Relaxed structures: P6/mmm LaCu2(0001) on Cmcm LaRh(001)

7 cells of LaCu2(0001) on 5 of LaRh(001), with [1-540] along [510]; the film is strained by +1.6% and +1.0% in the plane and −2.0% along its normal. The learned potential PET-MAD placed the film on the substrate, for up to three pairs of terminations. DFT then relaxed up to 6 Å on each side of the interface, with the rest of the substrate held and the rest of the film rigid, and the same atoms of each slab alone.

The interface (42 Cu, 51 La and 30 Rh atoms), relaxed in r2SCAN+rVV10:
123
Lattice="-9.9149 -5.7565 0 9.9149 -5.7565 0 0 0 34.56" pbc="T T F"
La 0.025 -10.272 6.843
La -5.924 -4.516 6.843
La -1.958 -4.516 6.843
La 2.008 -4.516 6.843
La 5.974 -4.516 6.843
Rh -7.931 -6.642 7.034
Rh -3.965 -6.642 7.034
Rh 0.001 -6.642 7.034
Rh 3.966 -6.642 7.034
Rh 7.932 -6.642 7.034
La -5.934 -7.435 8.847
La -1.968 -7.435 8.847
La 1.998 -7.435 8.847
La 5.964 -7.435 8.847
La 0.015 -1.679 8.847
Rh -7.886 -4.682 8.915
Rh -3.92 -4.682 8.915
Rh 0.046 -4.683 8.915
Rh 4.012 -4.683 8.915
Rh 7.978 -4.683 8.915
La 0.027 -9.989 10.892
Rh -7.894 -6.838 10.93
Rh -3.928 -6.838 10.93
Rh 0.038 -6.838 10.93
Rh 4.004 -6.838 10.93
Rh 7.97 -6.838 10.93
La -5.921 -4.232 10.892
La -1.956 -4.232 10.892
La 2.01 -4.232 10.892
La 5.976 -4.232 10.892
La 0.054 -1.669 12.822
La -5.875 -7.453 12.898
La -1.964 -7.497 12.932
La 1.96 -7.394 12.89
La 5.939 -7.315 12.889
Rh -7.922 -4.763 12.909
Rh 0.052 -4.811 12.931
Rh -3.953 -4.748 12.879
Rh 4.043 -4.799 13.109
Rh 7.909 -4.771 13.08
La -1.927 -4.174 14.707
Rh -7.907 -6.839 14.807
La -6.052 -4.068 14.809
Rh 0.022 -6.883 14.939
Rh -3.934 -6.747 14.873
Rh -1.929 -1.154 14.889
La 2.248 -4.308 15.04
La -0.098 -10.068 15.104
Rh 3.929 -6.858 15.137
La 5.993 -4.229 15.344
Rh 0.145 -4.766 16.749
La 0.148 -1.971 16.726
La 6.106 -7.676 16.827
La -5.968 -6.894 16.834
Rh -4.021 -4.587 16.762
Rh -8.023 -4.936 16.947
La 1.788 -7.526 16.982
La -2.124 -6.907 16.96
Rh 4.632 -3.98 17.959
Rh -0.846 -10.633 18.065
Cu -6.099 -3.656 18.325
Cu 2.21 -4.788 18.385
Cu -1.881 -4.032 18.414
Cu 4.127 -6.424 18.542
Cu -2.83 -9.086 18.657
Cu 6.564 -5.619 18.656
Cu -0.483 -8.26 18.998
Cu -0.019 -5.828 18.969
Cu 2.745 -2.484 19.05
Cu -1.552 -1.507 18.977
Cu -4.138 -5.137 19.117
Cu 1.004 -0.691 19.061
Cu 1.402 -9.764 19.176
Cu -4.618 -7.559 19.257
La -3.887 -2.486 20.547
La 0.337 -3.321 20.568
La 1.962 -7.338 20.705
La -6.609 -5.729 20.703
La 4.641 -4.273 20.708
La -1.071 -10.672 20.768
La -2.286 -6.643 20.809
Cu 1.399 -9.867 22.454
Cu -4.769 -7.432 22.461
Cu -4.268 -4.936 22.477
Cu -1.939 -4.12 22.549
Cu 2.77 -2.492 22.47
Cu -1.48 -1.689 22.5
Cu 0.893 -0.848 22.474
Cu -2.893 -9.072 22.617
Cu 3.761 -9.062 22.587
Cu -0.474 -8.231 22.602
Cu 4.215 -6.615 22.633
Cu 6.552 -5.811 22.594
Cu -0.013 -5.743 22.569
Cu 2.309 -4.935 22.586
La -0.983 -10.708 24.438
La 1.85 -7.418 24.438
La -2.4 -6.596 24.438
La -6.649 -5.774 24.438
La 4.682 -4.129 24.438
La 0.433 -3.307 24.438
La -3.816 -2.484 24.438
Cu 1.388 -9.884 26.355
Cu -2.861 -9.062 26.355
Cu 3.747 -9.059 26.354
Cu -0.502 -8.237 26.354
Cu -4.751 -7.415 26.354
Cu 4.221 -6.594 26.355
Cu -0.028 -5.772 26.355
Cu 6.58 -5.77 26.354
Cu -4.278 -4.95 26.355
Cu 2.331 -4.947 26.354
Cu -1.918 -4.125 26.354
Cu 2.804 -2.483 26.355
Cu -1.445 -1.66 26.355
Cu 0.914 -0.836 26.354
La -0.975 -10.706 27.953
La 1.858 -7.417 27.953
La -2.391 -6.595 27.953
La -6.64 -5.772 27.953
La 4.691 -4.128 27.953
La 0.442 -3.305 27.953
La -3.808 -2.483 27.953

The strained slab of P6/mmm LaCu2(0001) alone (42 Cu and 21 La atoms), relaxed in r2SCAN+rVV10:
63
Lattice="-9.9149 -5.7565 0 9.9149 -5.7565 0 0 0 22.4" pbc="T T F"
Cu 1.369 -9.879 6.672
Cu -2.88 -9.057 6.672
Cu 3.731 -9.061 6.673
Cu -0.519 -8.238 6.672
Cu -4.768 -7.416 6.67
Cu 4.202 -6.589 6.673
Cu -0.047 -5.767 6.673
Cu 6.563 -5.771 6.673
Cu -4.296 -4.945 6.671
Cu 2.314 -4.949 6.672
Cu -1.935 -4.126 6.673
Cu 2.786 -2.478 6.67
Cu -1.464 -1.655 6.672
Cu 0.898 -0.837 6.67
La -0.991 -10.704 8.384
La 1.842 -7.414 8.385
La -2.408 -6.592 8.384
La -6.656 -5.77 8.384
La 4.674 -4.124 8.384
La 0.426 -3.302 8.384
La -3.824 -2.48 8.385
Cu 1.367 -9.884 10.308
Cu -2.882 -9.062 10.308
Cu 3.731 -9.059 10.307
Cu -0.518 -8.237 10.308
Cu -4.767 -7.415 10.309
Cu 4.2 -6.595 10.308
Cu -0.05 -5.772 10.307
Cu 6.564 -5.77 10.307
Cu -4.299 -4.95 10.308
Cu 2.315 -4.947 10.308
Cu -1.934 -4.125 10.308
Cu 2.783 -2.483 10.309
Cu -1.466 -1.66 10.308
Cu 0.898 -0.836 10.308
La -0.993 -10.707 12.169
La 1.84 -7.418 12.169
La -2.409 -6.595 12.169
La -6.659 -5.773 12.169
La 4.673 -4.128 12.169
La 0.423 -3.306 12.169
La -3.826 -2.483 12.169
Cu 1.378 -9.883 14.085
Cu -2.871 -9.061 14.085
Cu 3.737 -9.058 14.085
Cu -0.512 -8.236 14.085
Cu -4.761 -7.414 14.085
Cu 4.211 -6.593 14.085
Cu -0.038 -5.771 14.085
Cu 6.57 -5.769 14.085
Cu -4.287 -4.949 14.085
Cu 2.321 -4.947 14.085
Cu -1.928 -4.124 14.085
Cu 2.795 -2.482 14.085
Cu -1.455 -1.659 14.085
Cu 0.905 -0.835 14.085
La -0.985 -10.706 15.683
La 1.848 -7.416 15.683
La -2.401 -6.594 15.683
La -6.65 -5.771 15.683
La 4.681 -4.127 15.683
La 0.432 -3.304 15.683
La -3.817 -2.482 15.683

The interface (42 Cu, 51 La and 30 Rh atoms), relaxed in r2SCAN+rVV10:
123
Lattice="-9.9149 -5.7565 0 9.9149 -5.7565 0 0 0 34.56" pbc="T T F"
La 0.025 -10.272 6.57
La -5.924 -4.516 6.57
La -1.958 -4.516 6.57
La 2.008 -4.516 6.57
La 5.974 -4.516 6.57
Rh -7.931 -6.642 6.762
Rh -3.965 -6.642 6.762
Rh 0.001 -6.642 6.762
Rh 3.966 -6.642 6.762
Rh 7.932 -6.642 6.762
La -5.934 -7.435 8.574
La -1.968 -7.435 8.574
La 1.998 -7.435 8.574
La 5.964 -7.435 8.574
Rh -7.886 -4.682 8.643
Rh -3.92 -4.682 8.643
Rh 0.046 -4.683 8.643
Rh 4.012 -4.683 8.643
Rh 7.978 -4.683 8.643
La 0.015 -1.679 8.574
La 0.027 -9.989 10.62
La -5.921 -4.232 10.62
La -1.956 -4.232 10.62
La 2.01 -4.232 10.62
La 5.976 -4.232 10.62
Rh -7.894 -6.838 10.658
Rh -3.928 -6.838 10.658
Rh 0.038 -6.838 10.658
Rh 4.004 -6.838 10.658
Rh 7.97 -6.838 10.658
La -5.882 -7.375 12.602
La -1.977 -7.388 12.636
La 1.987 -7.397 12.596
La 5.983 -7.391 12.627
La 0.004 -1.624 12.59
Rh -7.915 -4.751 12.681
Rh -3.931 -4.785 12.741
Rh -0.007 -4.78 12.702
Rh 4.049 -4.769 12.706
Rh 7.944 -4.768 12.755
La 2.034 -4.189 14.594
La -0.011 -10.021 14.701
Rh -7.927 -6.813 14.674
La -5.917 -4.23 14.675
Rh -0.01 -6.795 14.823
Rh 3.945 -6.786 14.769
Rh 7.938 -6.825 14.788
La -1.901 -4.211 14.758
La 5.933 -4.248 14.786
Rh -3.932 -6.841 14.855
La -1.959 -7.409 16.622
La 1.914 -7.403 16.56
La 5.813 -7.351 16.562
La -6.002 -7.292 16.586
La 0.005 -1.609 16.565
Rh -7.886 -4.774 16.833
Rh -3.765 -4.742 16.87
Rh 0.561 -4.669 17.023
Rh 7.882 -4.92 17.108
Rh 3.582 -4.561 17.181
La 0.258 -9.909 18.817
La -5.447 -4.535 18.837
La -1.083 -5.079 18.909
La 5.961 -3.52 18.934
La 3.202 -6.031 19.27
La 1.871 -2.579 19.262
La 7.531 -7.027 19.362
Cu -1.554 -7.955 20.495
Cu -3.421 -6.347 20.519
Cu 0.755 -7.158 20.633
Cu 2.654 -8.773 20.721
Cu -5.709 -7.186 20.66
Cu 5.048 -7.954 20.811
Cu -7.62 -5.551 20.761
Cu -3.002 -3.859 20.884
Cu -0.029 -0.598 20.915
Cu 7.984 -4.648 20.976
Cu -0.572 -3.024 21.033
Cu 5.592 -5.518 21.084
Cu 1.266 -4.728 21.136
Cu 3.724 -3.858 21.183
La 0.413 -9.597 22.685
La -3.803 -8.727 22.726
La -1.133 -5.563 22.686
La -5.321 -4.691 22.663
La 7.458 -7.163 22.849
La 3.171 -6.399 22.813
La 1.833 -2.177 22.839
Cu 2.74 -8.791 24.641
Cu -1.509 -7.968 24.641
Cu 5.101 -7.965 24.64
Cu -5.758 -7.146 24.641
Cu 0.852 -7.143 24.64
Cu -3.397 -6.321 24.64
Cu -7.646 -5.498 24.64
Cu 5.573 -5.501 24.641
Cu 1.324 -4.679 24.641
Cu 7.934 -4.676 24.64
Cu -2.925 -3.857 24.641
Cu 3.685 -3.853 24.64
Cu -0.564 -3.031 24.64
Cu -0.093 -0.567 24.641
La 0.385 -9.61 26.53
La -3.864 -8.787 26.53
La 7.467 -7.143 26.53
La 3.218 -6.32 26.53
La -1.031 -5.498 26.53
La -5.28 -4.676 26.53
La 1.802 -2.208 26.53
Cu 2.746 -8.785 28.232
Cu -1.504 -7.962 28.232
Cu 5.107 -7.96 28.235
Cu -5.753 -7.14 28.232
Cu 0.858 -7.138 28.235
Cu -3.391 -6.315 28.235
Cu -7.64 -5.493 28.235
Cu 5.578 -5.495 28.232
Cu 1.329 -4.673 28.232
Cu 7.94 -4.671 28.235
Cu -2.92 -3.85 28.232
Cu 3.691 -3.848 28.235
Cu -0.558 -3.026 28.235
Cu -0.087 -0.561 28.232

The strained slab of P6/mmm LaCu2(0001) alone (42 Cu and 21 La atoms), relaxed in r2SCAN+rVV10:
63
Lattice="-9.9149 -5.7565 0 9.9149 -5.7565 0 0 0 22.4" pbc="T T F"
La 0.352 -9.626 6.658
La -3.897 -8.803 6.658
La 7.434 -7.159 6.658
La 3.185 -6.336 6.658
La -1.065 -5.514 6.658
La -5.314 -4.692 6.658
La 1.768 -2.224 6.658
Cu 2.712 -8.801 8.286
Cu -1.537 -7.979 8.286
Cu 5.076 -7.981 8.286
Cu -5.786 -7.156 8.286
Cu 0.827 -7.159 8.286
Cu -3.423 -6.337 8.286
Cu -7.672 -5.514 8.286
Cu 5.545 -5.511 8.286
Cu 1.296 -4.689 8.286
Cu 7.909 -4.692 8.286
Cu -2.953 -3.867 8.286
Cu 3.659 -3.869 8.286
Cu -0.59 -3.047 8.286
Cu -0.12 -0.577 8.286
La 0.352 -9.624 10.212
La -3.897 -8.802 10.212
La 7.434 -7.157 10.212
La 3.185 -6.335 10.212
La -1.065 -5.512 10.212
La -5.314 -4.69 10.212
La 1.768 -2.223 10.212
Cu 2.716 -8.8 12.083
Cu -1.533 -7.977 12.083
Cu 5.077 -7.974 12.082
Cu -5.782 -7.155 12.083
Cu 0.828 -7.152 12.082
Cu -3.421 -6.329 12.082
Cu -7.67 -5.507 12.082
Cu 5.549 -5.51 12.083
Cu 1.3 -4.688 12.083
Cu 7.91 -4.685 12.082
Cu -2.949 -3.865 12.083
Cu 3.661 -3.862 12.082
Cu -0.588 -3.04 12.082
Cu -0.117 -0.576 12.083
La 0.361 -9.618 13.972
La -3.888 -8.796 13.972
La 7.444 -7.151 13.972
La 3.194 -6.329 13.972
La -1.055 -5.507 13.972
La -5.304 -4.684 13.972
La 1.778 -2.217 13.972
Cu 2.722 -8.793 15.674
Cu -1.528 -7.971 15.674
Cu 5.083 -7.969 15.677
Cu -5.777 -7.149 15.674
Cu 0.834 -7.146 15.677
Cu -3.415 -6.324 15.677
Cu -7.664 -5.502 15.677
Cu 5.554 -5.504 15.674
Cu 1.305 -4.682 15.674
Cu 7.916 -4.679 15.677
Cu -2.944 -3.859 15.674
Cu 3.667 -3.857 15.677
Cu -0.582 -3.035 15.677
Cu -0.111 -0.57 15.674
